Relaxed structures from a DFT study of a vacancy of Ga next to a vacancy of P in GaP (F-43m)

They can include metastable forms and reference structures, such as a clean host or a free molecule. Learned potentials proposed many of the starting structures, and made any amorphous part.

A periodic cell (127 Ga and 127 P atoms, charge +1, net moment 1 μB), relaxed in r2SCAN:
254
Lattice="-10.9039 10.9039 10.9039 10.9039 -10.9039 10.9039 10.9039 10.9039 -10.9039" pbc="T T T"
Ga 10.626 7.9 -7.873
P 6.809 6.814 -6.808
P 12.319 6.808 -6.782
P 9.534 9.593 -6.783
P 6.817 12.271 -6.812
Ga 5.444 5.444 -5.44
Ga 10.9 5.432 -5.425
Ga 8.158 8.175 -5.425
P 6.809 4.084 -4.077
P 12.274 4.083 -4.079
P 4.087 6.812 -4.08
P 9.543 6.818 -4.084
P 6.809 9.549 -4.08
P 4.089 12.266 -4.089
Ga 5.448 2.723 -2.701
Ga 10.899 2.724 -2.718
Ga 16.348 2.736 -2.731
Ga 2.725 5.452 -2.707
Ga 8.176 5.45 -2.719
Ga 13.637 5.475 -2.737
Ga 5.45 8.174 -2.718
Ga 10.925 8.199 -2.746
Ga 2.727 10.898 -2.729
Ga 8.201 10.911 -2.738
Ga 5.462 13.622 -2.732
P 1.397 1.393 -1.368
P 12.267 1.364 -1.361
P 17.71 1.369 -1.36
P 9.538 4.089 -1.358
P 14.989 4.099 -1.369
P 1.361 6.82 -1.358
P 6.815 6.813 -1.359
P 12.266 6.824 -1.373
P 4.089 9.542 -1.362
P 9.549 9.541 -1.373
P 6.825 12.263 -1.37
P 4.095 14.985 -1.36
P 6.805 1.358 -1.339
P 4.083 4.081 -1.34
Ga 10.903 0.004 0.005
Ga 16.333 0.008 -0.007
Ga 8.176 2.728 0.013
Ga 13.626 2.735 -0.004
Ga 0.002 5.463 0.011
Ga 5.453 5.451 0.013
Ga 10.906 5.459 -0.005
Ga 2.729 8.179 0.005
Ga 8.185 8.181 -0.006
Ga 5.461 10.901 -0.005
Ga 2.734 13.607 -0.007
Ga 0.008 16.305 0.014
Ga 5.457 0.011 0.086
Ga 2.736 2.734 0.084
P 6.829 -1.38 1.384
P 12.265 -1.364 1.364
P 17.686 -1.362 1.366
P 4.068 1.346 1.419
P -1.384 1.415 1.421
P 9.544 1.365 1.367
P 14.986 1.369 1.364
P 1.345 4.105 1.383
P 6.807 4.082 1.373
P 12.265 4.094 1.36
P 4.091 6.819 1.367
P 9.539 6.814 1.361
P 1.361 9.54 1.364
P 6.82 9.54 1.36
P 4.095 12.261 1.364
P 1.363 14.96 1.366
Ga 10.901 -2.723 2.73
Ga 8.177 0.011 2.736
Ga 13.624 0 2.726
Ga 19.046 -0.011 2.714
Ga 10.904 2.732 2.725
Ga 16.353 2.726 2.727
Ga -2.725 5.464 2.731
Ga 2.736 5.453 2.736
Ga 8.175 5.45 2.728
Ga 13.632 5.453 2.719
Ga 0.002 8.176 2.73
Ga 5.457 8.179 2.725
Ga 10.904 8.179 2.718
Ga 2.725 10.899 2.726
Ga 8.178 10.906 2.719
Ga -0.013 13.607 2.734
Ga 5.451 13.627 2.727
Ga 2.714 16.32 2.714
Ga 5.454 -2.659 2.828
Ga 0.066 2.73 2.826
Ga 5.436 2.711 2.751
P 3.995 -1.241 3.917
P 1.485 1.273 3.916
P 12.267 -4.09 4.089
P 9.54 -1.363 4.092
P 14.987 -1.364 4.094
P 6.809 1.355 4.102
P 12.265 1.364 4.089
P -1.374 4.106 4.091
P 4.081 4.086 4.102
P 9.539 4.089 4.092
P 14.992 4.091 4.089
P 1.362 6.815 4.092
P 6.814 6.814 4.092
P 12.266 6.814 4.084
P -1.364 9.542 4.089
P 4.09 9.54 4.089
P 9.539 9.541 4.084
P -4.092 12.266 4.092
P 1.361 12.261 4.094
P 6.817 12.266 4.089
P -1.364 14.987 4.096
P 4.092 14.996 4.092
Ga 2.819 -2.613 5.397
Ga 5.386 -0.059 5.379
Ga 16.354 0 5.449
Ga 0.115 0.091 5.395
Ga 2.668 2.662 5.38
Ga 8.171 2.719 5.45
Ga 13.634 2.72 5.446
Ga -5.444 5.447 5.447
Ga 5.445 5.446 5.45
Ga 10.903 5.452 5.444
Ga 8.178 8.178 5.444
Ga 5.446 10.909 5.446
Ga 2.725 13.628 5.449
Ga 5.456 -5.437 5.456
Ga 10.899 -5.446 5.45
Ga 8.173 -2.723 5.459
Ga 13.624 -2.73 5.458
Ga 10.901 -0.001 5.452
Ga -2.711 2.731 5.456
Ga 0.003 5.448 5.459
Ga -2.721 8.174 5.451
Ga 2.725 8.176 5.452
Ga -0.005 10.899 5.459
Ga -2.735 13.623 5.464
P 6.813 -6.813 6.815
P 12.275 -6.806 6.812
P 4.085 -4.068 6.794
P 9.543 -4.087 6.817
P 6.8 -1.354 6.794
P 12.265 -1.363 6.816
P 1.379 -1.348 6.785
P -1.341 1.359 6.792
P 4.084 1.358 6.776
P 9.538 1.362 6.814
P -4.087 4.088 6.815
P 1.372 4.075 6.794
P 6.814 4.089 6.814
P 12.259 4.081 6.809
P -6.812 6.816 6.813
P -1.362 6.818 6.817
P 4.087 6.813 6.815
P 9.54 6.814 6.818
P -4.081 9.55 6.812
P 1.362 9.54 6.816
P 6.807 9.534 6.809
P -6.815 12.267 6.826
P -1.368 12.266 6.824
P 4.088 12.268 6.815
Ga 5.435 2.709 8.15
Ga 10.915 8.19 8.141
Ga 10.89 -8.143 8.157
Ga 8.172 -5.442 8.175
Ga 5.455 -2.719 8.163
Ga 10.902 -2.724 8.18
Ga 2.737 0.012 8.156
Ga 8.164 -0.006 8.163
Ga 0.007 2.729 8.163
Ga 10.901 2.714 8.177
Ga -2.717 5.447 8.175
Ga 2.719 5.439 8.163
Ga 8.172 5.446 8.175
Ga 13.649 5.418 8.15
Ga -5.418 8.165 8.158
Ga 0.001 8.177 8.181
Ga 5.439 8.176 8.177
Ga -2.727 10.904 8.197
Ga 2.72 10.906 8.175
Ga 8.143 10.924 8.15
P 9.538 -6.803 9.546
P 6.812 -4.083 9.537
P 4.089 -1.359 9.53
P 9.534 -1.36 9.535
P 1.366 1.363 9.53
P 6.807 1.363 9.528
P 12.266 1.355 9.539
P -1.357 4.086 9.537
P 4.088 4.082 9.528
P 9.537 4.085 9.539
P -4.078 6.813 9.546
P 1.365 6.809 9.535
P 6.81 6.811 9.539
P 12.241 6.797 9.533
P -1.359 9.54 9.546
P 4.081 9.541 9.539
P 9.523 9.515 9.533
P -6.787 9.576 9.537
Ga 10.61 -10.593 10.645
Ga -7.868 7.884 10.645
Ga 8.148 -8.142 10.9
Ga 5.445 -5.44 10.896
Ga 2.729 -2.718 10.893
Ga 8.175 -2.722 10.9
Ga 0.007 0.003 10.893
Ga 5.449 -0.001 10.894
Ga 10.9 -0.008 10.902
Ga -2.714 2.72 10.896
Ga 2.724 2.724 10.894
Ga 8.169 2.711 10.897
Ga -5.417 5.422 10.9
Ga 5.437 5.444 10.897
Ga 0.003 5.45 10.9
Ga -2.717 8.181 10.915
Ga 2.717 8.174 10.902
Ga 8.127 8.186 10.918
P 9.522 6.796 12.241
P 6.801 -6.797 12.276
P 4.085 -4.083 12.264
P 9.536 -4.08 12.267
P 1.363 -1.362 12.261
P 6.811 -1.36 12.263
P -1.357 1.36 12.264
P 4.087 1.362 12.261
P 9.533 1.356 12.265
P -4.072 4.075 12.276
P 1.365 4.086 12.263
P 6.803 4.078 12.258
P -6.763 6.794 12.325
P -1.355 6.811 12.267
P 4.081 6.808 12.265
Ga 5.451 -2.722 13.624
Ga 2.725 -0.001 13.623
Ga 8.171 -0.006 13.631
Ga 0.003 2.726 13.624
Ga 5.442 2.717 13.633
Ga 2.719 5.446 13.631
Ga 8.142 5.416 13.649
Ga -2.715 5.453 13.635
Ga 5.429 8.166 13.638
P 6.809 -4.08 14.993
P 4.089 -1.359 14.989
P 1.366 1.364 14.989
P -1.355 4.084 14.993
P 4.088 4.087 14.995
P -4.073 6.804 14.995
Ga 2.734 -2.734 16.338
Ga -0.008 0.008 16.338
Ga 5.448 0 16.357
Ga -2.731 2.735 16.35
Ga 2.725 2.723 16.357
P 1.363 -1.362 17.696
P -1.363 1.366 17.717
Ga 2.712 -0.013 19.055

A periodic cell (127 Ga and 127 P atoms, charge +1, net moment 1 μB), relaxed in HSE06:
254
Lattice="-10.9302 10.9302 10.9302 10.9302 -10.9302 10.9302 10.9302 10.9302 -10.9302" pbc="T T T"
Ga 10.912 8.234 -8.234
P 12.321 6.851 -6.85
P 6.827 6.828 -6.827
P 9.557 9.568 -6.83
Ga 10.61 5.753 -5.752
Ga 8.168 8.218 -5.465
Ga 5.486 5.442 -5.442
P 6.861 4.083 -4.082
P 4.108 6.822 -4.098
P 6.82 9.57 -4.089
P 4.097 12.296 -4.097
P 9.526 6.839 -4.044
Ga 5.487 2.721 -2.721
Ga 16.426 2.745 -2.745
Ga 2.744 5.457 -2.728
Ga 5.477 8.174 -2.724
Ga 10.941 8.233 -2.745
Ga 2.737 10.921 -2.734
Ga 8.2 10.931 -2.731
Ga 5.468 13.661 -2.738
Ga 8.253 5.344 -2.631
Ga 13.932 5.775 -2.408
P 9.742 3.966 -1.469
P 1.372 1.368 -1.367
P 6.87 1.371 -1.371
P 17.752 1.365 -1.365
P 4.11 4.095 -1.365
P 1.369 6.824 -1.369
P 6.853 6.809 -1.37
P 4.105 9.554 -1.369
P 9.56 9.56 -1.362
P 6.831 12.295 -1.366
P 4.1 15.029 -1.373
P 12.291 1.333 -1.333
P 15.04 4.067 -1.336
P 12.236 6.855 -1.309
Ga 8.269 2.797 -0.07
Ga 5.493 0.017 -0.016
Ga 10.884 -0.005 0.006
Ga 16.373 0.002 -0.002
Ga 2.742 2.734 -0.002
Ga 13.597 2.74 0.028
Ga 10.82 5.393 -0.002
Ga 0.006 5.462 0.001
Ga 5.48 5.458 0.004
Ga 2.74 8.185 -0.006
Ga 8.193 8.181 0.005
Ga 5.47 10.919 -0.007
Ga 2.74 13.653 -0.022
P 1.363 15.028 1.334
P 1.375 -1.355 1.355
P 6.832 -1.366 1.367
P 12.288 -1.364 1.364
P 17.75 -1.362 1.363
P 4.111 1.366 1.36
P 9.545 1.378 1.364
P 15.011 1.37 1.363
P 20.492 1.366 1.365
P 1.37 4.096 1.364
P 6.851 4.089 1.352
P 12.272 4.12 1.384
P 17.767 4.09 1.378
P 4.102 6.825 1.364
P 9.561 6.841 1.382
P 15.024 6.834 1.378
P 1.357 9.545 1.352
P 6.832 9.561 1.366
P -1.37 12.293 1.371
P 4.095 12.289 1.359
Ga 5.468 -2.728 2.728
Ga 10.928 -2.735 2.735
Ga 16.389 -2.732 2.733
Ga 2.739 0.014 2.725
Ga 8.197 0.006 2.729
Ga 13.65 -0.003 2.735
Ga 19.116 0.006 2.726
Ga -0.001 2.739 2.728
Ga 5.479 2.739 2.719
Ga 10.92 2.72 2.735
Ga 16.381 2.733 2.738
Ga -2.73 5.469 2.741
Ga 2.736 5.46 2.731
Ga 8.189 5.462 2.728
Ga 13.652 5.464 2.745
Ga -0.005 8.187 2.736
Ga 5.469 8.187 2.728
Ga 10.925 8.195 2.744
Ga 2.734 10.892 2.701
Ga 8.204 10.921 2.727
Ga 5.495 13.643 2.696
Ga 0.011 13.676 2.698
Ga 2.717 16.386 2.682
Ga -2.737 10.926 2.75
P 6.828 -4.099 4.1
P 12.299 -4.1 4.1
P 4.1 -1.363 4.097
P 9.561 -1.366 4.098
P 15.025 -1.367 4.098
P 1.368 1.373 4.093
P 6.83 1.367 4.099
P 12.292 1.363 4.104
P 17.755 1.366 4.098
P -1.366 4.097 4.1
P 4.105 4.096 4.093
P 9.56 4.099 4.099
P 15.024 4.1 4.105
P -4.101 6.829 4.102
P 1.365 6.822 4.095
P 6.829 6.829 4.102
P 12.296 6.836 4.109
P -1.369 9.548 4.09
P 4.094 9.553 4.097
P 9.564 9.568 4.107
P 1.306 12.24 4.076
P -4.077 12.301 4.122
P 6.834 12.293 4.099
P -1.404 14.974 4.092
P 4.11 15.054 4.079
Ga 3.002 13.339 5.156
Ga 5.503 -5.478 5.479
Ga 10.938 -5.468 5.468
Ga 2.717 -2.682 5.475
Ga 8.205 -2.733 5.466
Ga 13.669 -2.741 5.469
Ga -0.009 0.022 5.453
Ga 5.465 0.012 5.465
Ga 10.93 -0.006 5.468
Ga 16.387 0.001 5.463
Ga -2.738 2.737 5.463
Ga 2.735 2.74 5.462
Ga 8.197 2.733 5.464
Ga 13.658 2.729 5.467
Ga -5.468 5.466 5.468
Ga -0.004 5.467 5.469
Ga 5.463 5.462 5.464
Ga 10.926 5.461 5.464
Ga -2.741 8.202 5.469
Ga 2.722 8.185 5.466
Ga 8.201 8.189 5.461
Ga -5.45 10.926 5.473
Ga -0.109 10.933 5.538
Ga 5.491 10.891 5.451
Ga -2.677 13.563 5.587
P 6.856 -6.833 6.833
P 12.302 -6.833 6.833
P 4.11 -4.078 6.807
P 9.569 -4.098 6.832
P 6.838 -1.357 6.825
P 12.3 -1.372 6.831
P 1.363 -1.333 6.833
P -1.371 1.371 6.832
P 4.1 1.373 6.832
P 9.565 1.366 6.831
P -4.1 4.1 6.832
P 1.366 4.099 6.831
P 6.831 4.099 6.831
P 12.296 4.1 6.832
P -6.826 6.837 6.835
P -1.37 6.831 6.832
P 4.094 6.826 6.831
P 9.564 6.831 6.833
P 1.342 9.546 6.81
P -4.079 9.579 6.841
P 6.836 9.552 6.841
P -6.821 12.296 6.836
P 4.109 12.266 6.863
P -1.188 12.399 6.965
Ga -2.661 11.001 8.134
Ga 10.938 -8.197 8.198
Ga 8.217 -5.457 8.208
Ga 5.495 -2.696 8.218
Ga 10.938 -2.734 8.201
Ga 2.74 0.023 8.208
Ga 8.204 0.007 8.203
Ga 0.001 2.737 8.198
Ga 5.468 2.738 8.2
Ga 10.931 2.733 8.194
Ga -2.733 5.467 8.198
Ga 2.728 5.464 8.201
Ga 8.192 5.467 8.193
Ga 13.665 5.469 8.191
Ga -5.451 8.212 8.192
Ga -0.01 8.195 8.211
Ga 5.451 8.193 8.198
Ga 10.93 8.203 8.192
Ga -8.188 10.932 8.197
Ga 2.667 10.902 8.191
Ga 8.198 10.932 8.198
P 9.568 -6.835 9.566
P 6.834 -4.099 9.568
P 4.095 -1.359 9.572
P 9.564 -1.368 9.564
P 1.365 1.372 9.571
P 6.832 1.367 9.566
P 12.296 1.359 9.559
P -1.365 4.1 9.565
P 4.097 4.097 9.565
P 9.56 4.099 9.559
P -4.1 6.832 9.563
P 1.362 6.826 9.567
P 6.825 6.832 9.564
P 12.299 6.838 9.558
P -6.819 9.571 9.565
P -1.385 9.566 9.553
P 4.081 9.567 9.561
P 9.562 9.565 9.565
Ga 10.928 -10.921 10.921
Ga 8.198 -8.197 10.929
Ga 8.204 -2.727 10.941
Ga -0.002 0.002 10.93
Ga 5.47 0.008 10.942
Ga 10.929 0.001 10.929
Ga -2.726 2.728 10.924
Ga 2.737 2.735 10.941
Ga 8.2 2.732 10.93
Ga -5.465 5.466 10.919
Ga 0 5.463 10.937
Ga 5.457 5.467 10.929
Ga 10.921 5.478 10.908
Ga -8.191 8.205 10.917
Ga -2.733 8.202 10.925
Ga 2.72 8.196 10.934
Ga 8.186 8.205 10.925
Ga 5.491 -5.451 10.97
Ga 2.734 -2.701 10.969
P 9.564 -4.107 12.293
P 1.357 -1.351 12.316
P 6.832 -1.365 12.3
P -1.366 1.367 12.299
P 4.105 1.37 12.307
P -4.092 4.106 12.288
P 1.37 4.099 12.303
P 6.82 4.09 12.291
P -6.831 6.834 12.294
P -1.369 6.832 12.297
P 4.095 6.832 12.298
P 9.557 6.831 12.293
Ga 8.168 5.466 13.643
Ga 5.469 -2.727 13.674
Ga 2.74 0.007 13.676
Ga 0.007 2.729 13.664
Ga 5.477 2.724 13.688
Ga -2.725 5.465 13.664
Ga 2.738 5.461 13.672
P 4.102 -1.364 15.036
P 1.369 1.37 15.037
P -1.361 4.099 15.029
P 4.108 4.098 15.039
Ga 2.736 -2.731 16.4
Ga 0.006 -0.001 16.399
Ga -2.714 2.723 16.388
Ga 2.744 2.729 16.404
P 1.37 -1.363 17.765
P -1.363 1.365 17.766

A periodic cell (127 Ga and 127 P atoms), relaxed in HSE06:
254
Lattice="-10.9302 10.9302 10.9302 10.9302 -10.9302 10.9302 10.9302 10.9302 -10.9302" pbc="T T T"
Ga 10.595 7.92 -7.92
P 12.314 6.822 -6.822
P 9.513 9.623 -6.823
Ga 10.912 5.435 -5.435
Ga 8.165 8.199 -5.446
P 6.828 4.1 -4.1
P 12.304 4.092 -4.092
P 9.558 6.836 -4.096
P 6.817 9.575 -4.092
Ga 5.443 2.74 -2.74
Ga 10.927 2.726 -2.726
Ga 16.424 2.713 -2.713
Ga 8.188 5.462 -2.729
Ga 13.669 5.461 -2.721
Ga 5.456 8.195 -2.731
Ga 10.922 8.189 -2.713
Ga 8.2 10.933 -2.735
Ga 5.468 13.659 -2.742
P 6.821 1.37 -1.37
P 12.3 1.367 -1.367
P 17.796 1.36 -1.36
P 4.095 4.104 -1.365
P 9.562 4.1 -1.367
P 15.039 4.094 -1.367
P 6.831 6.836 -1.366
P 12.298 6.828 -1.361
P 4.095 9.564 -1.365
P 9.561 9.567 -1.363
P 6.831 12.297 -1.368
P 4.095 15.027 -1.372
P 1.249 1.225 -1.225
Ga 2.628 2.713 -0.113
Ga 5.489 -0.012 0.012
Ga 10.936 0 0
Ga 16.414 0.01 -0.01
Ga 8.195 2.731 -0.003
Ga 13.67 2.734 0.001
Ga 5.452 5.47 -0.009
Ga 10.928 5.463 0.007
Ga 2.725 8.19 -0.006
Ga 8.194 8.199 0.004
Ga 0 10.924 0
Ga 5.467 10.924 -0.002
Ga 2.741 13.644 -0.008
Ga 0.012 16.371 0.012
P -1.224 1.224 1.249
P 4.107 1.418 1.308
P 6.859 -1.363 1.364
P 12.299 -1.365 1.365
P 17.775 -1.357 1.357
P 9.567 1.37 1.363
P 15.035 1.369 1.363
P 1.357 4.086 1.357
P 6.839 4.114 1.355
P 12.299 4.1 1.366
P 4.093 6.831 1.365
P 9.565 6.836 1.366
P 1.365 9.561 1.365
P 6.83 9.564 1.369
P 4.102 12.291 1.368
P 1.363 15.001 1.364
Ga 19.148 0.113 2.629
Ga -0.113 2.713 2.628
Ga 5.506 -2.718 2.718
Ga 10.939 -2.733 2.734
Ga 16.405 -2.71 2.71
Ga 8.217 0.008 2.741
Ga 13.67 0.006 2.725
Ga 10.934 2.736 2.731
Ga 16.404 2.742 2.727
Ga 5.484 2.766 2.732
Ga 2.71 5.456 2.71
Ga 8.199 5.474 2.736
Ga 13.661 5.472 2.735
Ga -0.006 8.19 2.725
Ga 5.458 8.196 2.731
Ga 10.924 8.205 2.74
Ga 2.734 10.921 2.734
Ga 8.196 10.929 2.74
Ga -0.008 13.644 2.741
Ga 5.47 13.651 2.739
Ga 2.718 16.355 2.718
Ga 3.01 0.335 3.011
P 6.83 -4.099 4.1
P 12.294 -4.103 4.103
P 17.754 -4.093 4.093
P 4.108 -1.384 4.109
P 9.569 -1.368 4.102
P 15.03 -1.365 4.093
P 1.308 1.418 4.107
P 6.834 1.372 4.095
P 12.296 1.365 4.095
P 17.756 1.366 4.095
P -1.365 4.104 4.095
P 4.093 4.107 4.094
P 9.564 4.1 4.094
P 15.027 4.102 4.096
P 1.365 6.831 4.093
P 6.829 6.835 4.097
P 12.295 6.837 4.099
P -1.365 9.564 4.095
P 4.103 9.566 4.103
P 9.561 9.568 4.105
P 1.368 12.291 4.102
P 6.836 12.298 4.109
P -1.372 15.027 4.095
P 4.099 15.031 4.099
Ga -2.74 2.74 5.443
Ga 5.473 -5.473 5.473
Ga 10.939 -5.479 5.479
Ga 16.389 -5.464 5.464
Ga 2.718 -2.718 5.506
Ga 8.209 -2.739 5.47
Ga 13.665 -2.731 5.458
Ga 0.012 -0.012 5.489
Ga 5.495 0.018 5.495
Ga 10.937 0.002 5.468
Ga 16.391 0.01 5.452
Ga 8.202 2.742 5.469
Ga 13.666 2.731 5.456
Ga 2.731 2.766 5.485
Ga -0.009 5.47 5.452
Ga 5.464 5.472 5.464
Ga 10.921 5.478 5.461
Ga -2.731 8.195 5.456
Ga 2.731 8.196 5.459
Ga 8.189 8.204 5.474
Ga -0.002 10.924 5.468
Ga 5.479 10.921 5.479
Ga -2.742 13.659 5.469
Ga 2.739 13.651 5.47
P 6.835 -6.835 6.836
P 12.285 -6.849 6.849
P 4.099 -4.099 6.83
P 9.563 -4.109 6.836
P 15.026 -4.097 6.829
P 6.838 -1.374 6.839
P 12.296 -1.369 6.83
P -1.37 1.37 6.822
P 4.095 1.372 6.834
P 9.563 1.368 6.831
P 15.024 1.366 6.831
P -4.1 4.1 6.828
P 1.355 4.114 6.839
P 6.83 4.102 6.83
P 12.285 4.092 6.817
P -1.366 6.836 6.831
P 4.097 6.835 6.829
P 9.565 6.835 6.826
P -4.092 9.575 6.817
P 1.369 9.564 6.83
P 6.849 9.576 6.849
P -1.368 12.297 6.831
P 4.109 12.298 6.836
P 1.364 -1.363 6.859
Ga 8.217 -5.494 8.217
Ga 13.657 -5.473 8.189
Ga 5.47 -2.739 8.209
Ga 10.931 -2.74 8.196
Ga 2.741 0.008 8.217
Ga 8.204 0.003 8.204
Ga 13.661 -0.003 8.194
Ga -0.003 2.731 8.196
Ga 5.468 2.742 8.202
Ga 10.927 2.735 8.2
Ga 13.661 5.446 8.165
Ga -2.729 5.462 8.188
Ga 2.736 5.474 8.199
Ga 8.191 5.487 8.191
Ga -5.446 8.199 8.165
Ga 0.003 8.199 8.194
Ga 5.474 8.203 8.189
Ga 10.818 8.302 8.218
Ga -2.735 10.933 8.2
Ga 2.74 10.929 8.197
Ga 10.998 -8.278 8.278
Ga 8.278 10.863 8.278
P 12.238 6.823 9.513
P -6.823 9.623 9.513
P 9.571 -6.865 9.571
P 6.836 -4.109 9.563
P 12.293 -4.104 9.561
P 4.102 -1.368 9.569
P 9.563 -1.37 9.564
P 1.363 1.37 9.568
P 6.831 1.368 9.564
P 12.293 1.363 9.561
P -1.367 4.1 9.563
P 4.094 4.1 9.565
P 9.56 4.109 9.56
P -4.097 6.836 9.558
P 1.366 6.836 9.565
P 6.826 6.835 9.565
P -1.363 9.568 9.561
P 4.104 9.568 9.561
P 9.706 9.682 9.706
Ga -7.92 7.92 10.595
Ga 8.218 8.302 10.818
Ga 5.479 -5.479 10.939
Ga 10.92 -5.484 10.92
Ga 2.734 -2.734 10.94
Ga 8.196 -2.74 10.932
Ga 0 0 10.936
Ga 5.467 0.002 10.937
Ga -2.726 2.726 10.927
Ga 2.731 2.736 10.934
Ga 8.2 2.735 10.928
Ga -5.435 5.435 10.912
Ga 0.006 5.463 10.928
Ga 5.461 5.478 10.921
Ga -2.714 8.189 10.922
Ga 2.74 8.205 10.925
Ga 8.278 -8.278 10.998
P 9.513 6.823 12.238
P 6.849 -6.849 12.285
P 4.103 -4.103 12.294
P 9.561 -4.104 12.293
P 1.365 -1.365 12.299
P 6.83 -1.369 12.296
P -1.367 1.367 12.301
P 4.095 1.365 12.297
P 9.561 1.363 12.293
P -4.092 4.092 12.305
P 1.366 4.101 12.299
P 6.817 4.092 12.286
P -6.822 6.822 12.315
P -1.361 6.828 12.298
P 4.099 6.837 12.296
Ga 8.188 -5.474 13.657
Ga 5.458 -2.731 13.665
Ga 2.725 0.006 13.67
Ga 8.194 -0.003 13.661
Ga 0.001 2.734 13.67
Ga 5.456 2.731 13.666
Ga 8.165 5.446 13.662
Ga -2.721 5.461 13.669
Ga 2.735 5.472 13.661
P 6.829 -4.097 15.026
P 4.093 -1.365 15.03
P 1.363 1.369 15.035
P 6.831 1.366 15.024
P -1.368 4.095 15.039
P 4.095 4.102 15.027
Ga 5.464 -5.464 16.389
Ga 2.71 -2.71 16.405
Ga -0.01 0.01 16.415
Ga 5.452 0.009 16.391
Ga -2.713 2.713 16.424
Ga 2.727 2.742 16.404
P 4.093 -4.093 17.754
P 1.357 -1.357 17.775
P -1.36 1.36 17.796
P 4.095 1.366 17.756
Ga 2.628 0.113 19.148
